Relaxed point defects in Hf7ZrO16 (I-4m2)

Each is one defect in a periodic cell, named by the atoms that it adds and removes. Nearby atoms may have rearranged, and its site needn't be the most stable one. Unless it was free, the lattice is the bulk crystal's, which may come from another functional.

Sc in place of one Hf atom (Hf27O64ScZr4, charge +1), loosely relaxed in r2SCAN:
96
Lattice="-7.1596 -7.1596 0 7.1596 -7.1596 0 0 0 10.4115" pbc="T T T"
Zr -3.506 -10.687 0
Hf -3.574 -7.118 0.001
Hf 3.568 -7.118 0.001
Hf -0.002 -6.806 0.003
O -3.563 -5.344 1.035
O 3.562 -5.347 1.037
O 0 -12.631 1.098
O -3.479 -8.87 1.067
O 3.477 -8.871 1.067
O 0 -5.14 1.127
O 0.002 -1.726 1.085
O -1.707 -10.681 1.528
O 1.705 -10.68 1.526
O -1.564 -7.177 1.621
O 1.562 -7.178 1.622
O -5.304 -7.141 1.597
O 5.308 -7.143 1.596
O -1.852 -3.513 1.654
O 1.858 -3.513 1.655
Hf -1.791 -12.478 2.578
Hf 1.788 -12.477 2.578
Hf -5.417 -8.889 2.614
Hf 5.415 -8.89 2.616
Hf -1.762 -5.316 2.625
Hf 1.762 -5.317 2.625
Hf -1.918 -8.932 2.676
Hf 1.917 -8.933 2.677
O -0.001 -9.055 3.391
O -0.001 -12.469 3.621
O -3.57 -5.396 3.619
O 3.569 -5.397 3.622
O -3.692 -9.037 3.688
O 3.691 -9.04 3.687
O 0 -5.588 3.654
O 0 -1.815 3.683
O -1.838 -10.744 4.139
O 1.835 -10.745 4.137
O -1.849 -7.353 4.236
O 1.848 -7.354 4.237
O -5.381 -7.144 4.192
O 5.378 -7.145 4.192
O -1.715 -3.748 4.247
O 1.714 -3.748 4.248
Hf -0.002 -10.82 5.094
Hf -3.619 -7.217 5.242
Zr -0.001 -7.204 5.209
Hf 3.616 -7.215 5.244
Hf -3.539 -3.669 5.193
Hf 3.537 -3.666 5.195
Zr -0.001 -0.029 5.243
Hf 0 -3.616 5.333
O -0.001 -12.529 6.246
O 0.009 -9.085 6.213
O -3.468 -5.442 6.227
O 3.479 -5.438 6.23
O -3.574 -9.017 6.262
O 3.575 -9.019 6.26
O 0.001 -5.431 6.292
O 0.001 -1.808 6.295
O -1.87 -10.838 6.681
O 1.879 -10.847 6.678
O -5.324 -7.183 6.808
O -1.755 -7.244 6.836
O 1.766 -7.24 6.838
O 5.324 -7.183 6.808
O -1.767 -3.598 6.856
O 1.769 -3.597 6.855
Hf -1.884 -9.1 7.705
Hf 1.879 -9.104 7.694
Hf -1.807 -5.458 7.812
Hf 1.803 -5.454 7.816
Hf -5.369 -5.393 7.822
Hf 5.363 -5.391 7.818
Hf -1.803 -1.821 7.858
Hf 1.796 -1.82 7.858
O 0.002 -8.758 8.73
O -0.004 -12.607 8.847
O -3.534 -8.854 8.847
O 3.526 -8.853 8.846
O -3.597 -5.291 8.813
O 3.596 -5.287 8.814
O -0.004 -5.217 8.891
O -0.003 -1.719 8.861
O -1.755 -10.706 9.242
O 1.751 -10.711 9.237
O -5.349 -7.129 9.414
O 5.342 -7.131 9.413
O -1.797 -6.905 9.444
O 1.793 -6.894 9.447
O -1.82 -3.396 9.465
O 1.812 -3.401 9.465
O 0.006 -8.879 10.218
Hf -0.004 -14.306 10.39
Sc -0.002 -10.976 10.361
Zr 3.499 -10.685 10.41
Hf -0.004 -3.445 10.398

Sc in place of one Hf atom (Hf27O64ScZr4, atomic moments summing to 0.9 μB), loosely relaxed in r2SCAN:
96
Lattice="-7.1596 -7.1596 0 7.1596 -7.1596 0 0 0 10.4115" pbc="T T T"
Hf -0.124 -7.174 0.019
Hf 3.701 -7.171 0.024
Hf 0.006 -3.56 0.038
Zr 3.559 -3.579 0.006
O -0.078 -12.515 0.98
O -0.065 -8.98 1.03
O 3.635 -8.954 1.045
O -3.667 -8.922 0.98
O -3.515 -5.386 1.003
O -0.015 -5.379 1.005
O 3.548 -5.401 1.029
O 0.044 -1.765 0.982
O 1.792 -10.805 1.499
O -1.847 -10.723 1.592
O -1.765 -7.176 1.582
O 5.362 -7.158 1.578
O -5.39 -7.108 1.556
O -1.742 -3.559 1.596
O 1.764 -3.563 1.58
O 1.755 -7.151 1.766
Hf -1.786 -12.516 2.582
Hf 1.812 -12.504 2.605
Sc 1.807 -9.061 2.579
Hf -1.706 -8.958 2.635
Hf -5.358 -8.917 2.583
Hf 5.307 -8.946 2.63
Hf -1.772 -5.367 2.57
Hf 1.803 -5.301 2.655
O 0.005 -12.535 3.579
O -3.55 -8.937 3.576
O -3.552 -5.362 3.591
O -0.017 -5.266 3.608
O 3.607 -5.226 3.603
O -0.015 -1.745 3.581
O 0.044 -8.918 3.679
O 3.561 -8.908 3.684
O 1.804 -10.817 4.167
O -1.743 -10.692 4.191
O -5.339 -7.163 4.154
O -1.772 -7.134 4.168
O 5.337 -7.106 4.166
O -1.808 -3.52 4.192
O 1.788 -3.505 4.182
O 1.817 -6.956 4.306
Zr 0.007 -14.308 5.163
Hf -3.557 -10.73 5.176
Hf 0.036 -10.721 5.183
Hf 3.577 -10.729 5.202
Hf -3.559 -7.15 5.168
Zr -0.01 -7.173 5.245
Hf 3.617 -7.185 5.245
Hf -0.006 -3.568 5.166
O -0.021 -12.507 6.201
O -3.552 -8.916 6.186
O -3.579 -5.38 6.193
O 3.54 -5.358 6.21
O 0.035 -5.321 6.227
O -0.039 -1.787 6.207
O 0.013 -8.979 6.262
O 3.552 -8.954 6.251
O 1.802 -10.752 6.764
O -1.84 -10.741 6.793
O -5.385 -7.157 6.755
O -1.761 -7.153 6.784
O 5.326 -7.157 6.782
O -1.812 -3.586 6.796
O 1.811 -3.532 6.761
O 1.779 -7.176 6.988
Hf -5.381 -8.922 7.773
Hf -1.814 -8.948 7.792
Hf -5.376 -5.378 7.773
Hf -1.781 -5.363 7.816
Hf 5.355 -5.359 7.8
Hf 1.784 -5.287 7.78
Hf -1.772 -1.79 7.79
Hf 1.785 -9.019 7.853
O 0.005 -12.554 8.787
O -3.613 -9.017 8.787
O -0.034 -8.956 8.835
O 3.61 -8.986 8.833
O 0.015 -5.558 8.802
O 3.562 -5.49 8.817
O -3.6 -5.374 8.793
O 0.015 -1.839 8.799
O 1.764 -10.723 9.346
O -1.801 -10.8 9.382
O -5.374 -7.173 9.353
O -1.868 -7.211 9.376
O 5.42 -7.206 9.37
O -1.741 -3.667 9.387
O 1.753 -3.692 9.369
O 1.796 -7.317 9.728
Hf -0.01 -10.724 10.401
Zr 3.58 -10.731 10.398
Hf -3.623 -7.151 10.403
Hf -7.135 -7.139 10.406

Sc in place of one Hf atom (Hf27O64ScZr4, charge +3), loosely relaxed in r2SCAN:
96
Lattice="-7.1596 -7.1596 0 7.1596 -7.1596 0 0 0 10.4115" pbc="T T T"
Hf -0.043 -10.926 0.014
Hf -3.655 -7.214 0.191
Hf -0.061 -3.509 0.181
O 0.176 -8.825 0.498
O 3.17 -5.474 1.003
O -3.502 -5.299 1.007
O 0.137 -12.605 1.119
O -3.517 -9.042 1.125
O 0.05 -5.385 1.075
O -0.023 -1.63 1.141
O 3.544 -8.756 1.184
O -1.783 -7.212 1.436
O 5.336 -6.963 1.417
O 1.793 -10.719 1.492
O -1.612 -10.77 1.555
O 1.681 -3.447 1.597
O 0.709 -8.142 1.696
O -5.199 -7.196 1.724
O -1.637 -3.527 1.809
Hf 5.394 -8.746 2.489
Hf -2 -8.995 2.579
Hf -1.763 -5.394 2.632
Hf -5.299 -5.309 2.559
Hf -1.608 -12.506 2.671
Hf 1.886 -5.153 2.684
Sc 2.223 -9.175 2.84
Hf 1.659 -1.744 2.763
O 0.136 -8.731 2.895
O 3.74 -4.89 3.453
O -3.588 -5.702 3.568
O 0.118 -12.473 3.722
O -3.644 -9.014 3.709
O 0.095 -5.483 3.652
O -0.158 -1.915 3.753
O 3.939 -9.137 3.888
O 2.092 -7.114 3.93
O 1.927 -10.802 4.132
O -1.699 -7.347 4.064
O 5.373 -7.038 4.052
O -1.564 -10.423 4.185
O 1.759 -3.626 4.2
O -5.416 -7.404 4.343
O -1.812 -4.131 4.4
Hf -3.479 -7.249 5.128
Zr 0.098 -7.079 5.136
Hf -3.494 -10.742 5.175
Hf -0.043 -3.688 5.218
Hf 0.104 -10.897 5.271
Hf 3.664 -7.286 5.284
Hf -3.533 -3.633 5.347
Zr -0.008 -0.154 5.327
O 0.477 -8.944 5.746
O 3.995 -5.388 6.007
O -3.633 -5.527 6.244
O -0.034 -12.634 6.324
O -3.597 -8.981 6.324
O 3.506 -9.023 6.349
O -0.001 -5.405 6.348
O 0.032 -1.99 6.34
O -1.748 -7.269 6.598
O 5.384 -7.316 6.743
O 1.754 -10.841 6.753
O -1.582 -10.659 6.805
O 1.974 -7.04 6.759
O 1.976 -3.757 6.765
O -1.871 -3.609 6.896
O -5.506 -7.246 6.961
Hf 1.727 -8.983 7.669
Hf -1.942 -5.511 7.658
Hf 5.363 -5.433 7.656
Hf 1.748 -1.963 7.733
Hf -1.993 -8.959 7.875
Hf -5.407 -5.434 7.873
Hf 1.634 -5.394 7.964
Hf -1.802 -1.852 7.961
O -0.092 -8.492 8.459
O -3.596 -4.935 8.73
O 3.619 -5.304 8.764
O -0.102 -12.448 8.917
O 3.448 -8.793 8.874
O -0.263 -5.28 8.872
O 0.091 -1.656 8.92
O -3.782 -8.967 8.966
O -2.105 -7.061 9.214
O 1.605 -10.541 9.291
O 5.368 -7.139 9.267
O -1.796 -10.484 9.438
O 1.655 -3.684 9.385
O 1.689 -6.879 9.563
O -5.328 -6.783 9.558
O -1.819 -3.147 9.648
Hf -0.281 -6.928 10.172
Zr 3.409 -10.657 10.341
Hf 3.606 -7.121 10.278
Hf 7.129 -7.137 10.324
Zr 3.478 -3.62 10.372

Sc in place of one Hf atom (Hf27O64ScZr4, charge +2, atomic moments summing to 0.9 μB), loosely relaxed in r2SCAN:
96
Lattice="-7.1596 -7.1596 0 7.1596 -7.1596 0 0 0 10.4115" pbc="T T T"
Hf -0.054 -10.95 0.02
Hf -3.621 -7.131 0.231
Hf -0.036 -3.441 0.177
O -0.226 -8.912 0.729
O 3.104 -5.493 0.942
O -3.349 -8.983 1.017
O 0.143 -5.33 1.03
O 0.161 -12.633 1.132
O 3.559 -8.765 1.145
O -3.517 -5.211 1.074
O 0.028 -1.584 1.166
O 0.828 -8.097 1.299
O 5.314 -6.954 1.433
O -1.666 -10.842 1.534
O 1.727 -10.682 1.478
O -1.77 -7.068 1.495
O 1.79 -3.368 1.556
O -5.077 -7.169 1.821
O -1.572 -3.486 1.818
Hf -1.821 -8.948 2.518
Hf 5.383 -8.728 2.524
Hf 1.886 -12.415 2.555
Hf 1.887 -5.109 2.617
Hf -1.579 -12.503 2.713
Hf -1.766 -5.329 2.674
Sc 2.088 -9.098 2.785
Hf 1.704 -1.718 2.815
O 0.125 -8.775 3.343
O 3.727 -4.945 3.427
O -3.51 -9.001 3.641
O 0.116 -5.4 3.621
O 0.18 -12.551 3.737
O -3.598 -5.577 3.657
O 3.867 -9.097 3.836
O -0.136 -1.869 3.76
O 2.071 -7.071 3.923
O 1.899 -10.76 4.131
O -1.549 -10.581 4.145
O -1.69 -7.219 4.064
O 5.379 -7.046 4.075
O 1.8 -3.561 4.156
O -5.364 -7.483 4.435
O -1.784 -4.037 4.423
Zr 0.175 -7.15 5.024
Hf -3.434 -10.748 5.13
Hf -3.431 -7.26 5.127
Hf 0.029 -3.725 5.219
Hf 0.138 -10.889 5.261
Hf 3.668 -7.305 5.268
Hf -3.536 -3.665 5.33
Zr 0.005 -0.159 5.349
O 0.392 -8.96 5.888
O 3.967 -5.396 5.994
O -0.061 -12.605 6.312
O -3.678 -9 6.287
O 3.513 -9.039 6.32
O -3.683 -5.558 6.277
O -0.045 -5.465 6.292
O -0.033 -2.024 6.358
O -1.837 -7.308 6.629
O 5.377 -7.312 6.748
O 1.975 -7.063 6.707
O 1.878 -3.791 6.71
O 1.761 -10.846 6.782
O -1.681 -10.654 6.755
O -1.94 -3.658 6.949
O -5.632 -7.264 7.036
Hf 5.343 -5.414 7.647
Hf 1.709 -8.968 7.689
Hf -1.955 -5.553 7.681
Hf 1.732 -2.01 7.722
Hf -1.996 -8.97 7.877
Hf -5.402 -5.453 7.884
Hf 1.616 -5.427 7.918
Hf -1.794 -1.883 7.935
O -0.106 -8.521 8.49
O 3.594 -5.324 8.725
O -0.25 -5.356 8.836
O -3.612 -4.993 8.793
O -0.09 -12.464 8.912
O -3.786 -9.023 8.91
O 3.475 -8.827 8.852
O 0.085 -1.692 8.949
O 1.59 -10.49 9.324
O -2.088 -7.094 9.259
O 5.365 -7.14 9.262
O 1.647 -3.7 9.347
O -1.79 -10.555 9.396
O 1.706 -6.975 9.452
O -5.327 -6.804 9.612
O -1.808 -3.181 9.65
Hf -0.224 -6.951 10.196
Zr 3.406 -10.61 10.342
Hf 3.605 -7.127 10.257
Hf 7.11 -7.138 10.312
Zr 3.488 -3.586 10.364

One interstitial H atom (HHf14O32Zr2), relaxed in r2SCAN with the lattice free:
49
Lattice="-7.3115 0.0518 -0.453 0.0513 -7.2739 -0.4446 0.6616 0.6463 10.5621" pbc="T T T"
Hf -0.029 -7.034 -0.231
Zr -3.684 -3.37 -0.21
O -4.194 -5.378 -0.114
O -0.564 -1.738 0.327
O -7.016 -5.117 0.439
O -3.437 -1.49 0.91
O -5.606 -0.127 1.047
O -1.862 -3.785 1.07
Hf -5.33 -5.536 1.684
O -4.727 -3.57 1.674
H -2.999 -6.725 1.86
O -1.172 0.095 2.052
Hf -1.612 -1.926 2.167
O -3.29 -5.947 2.376
Hf -5.066 -1.684 2.426
Hf -1.226 -5.275 2.454
O -7.059 -2.14 2.528
O -6.769 -4.92 3.115
O -3.182 -1.383 3.535
O -1.777 -3.54 3.706
O -5.379 0.181 3.696
O -1.556 -6.368 4.243
O -5.235 -2.685 4.287
Hf -3.53 -6.932 4.428
Hf 0.079 -3.259 4.842
Zr 0.333 -6.685 5.053
O -3.864 -5.025 5.099
Hf -3.36 -3.039 5.052
O -0.224 -1.402 5.627
O -6.712 -4.78 5.746
O -3.077 -1.195 6.184
O -1.566 -3.436 6.344
O -5.21 0.218 6.355
O -4.43 -3.222 6.891
Hf -4.933 -5.206 7.003
O -0.817 0.4 7.347
Hf -1.287 -1.594 7.463
Hf -1.054 -5.016 7.702
Hf -4.729 -1.366 7.711
O -3.059 -5.499 7.786
O -6.727 -1.831 7.806
O -6.507 -4.71 8.366
O -2.88 -1.091 8.803
O -1.444 -3.237 8.973
O -5.146 0.431 8.97
O -1.24 -6.094 9.533
Hf -3.247 -6.582 9.621
O -4.914 -2.428 9.55
Hf 0.396 -2.952 10.085
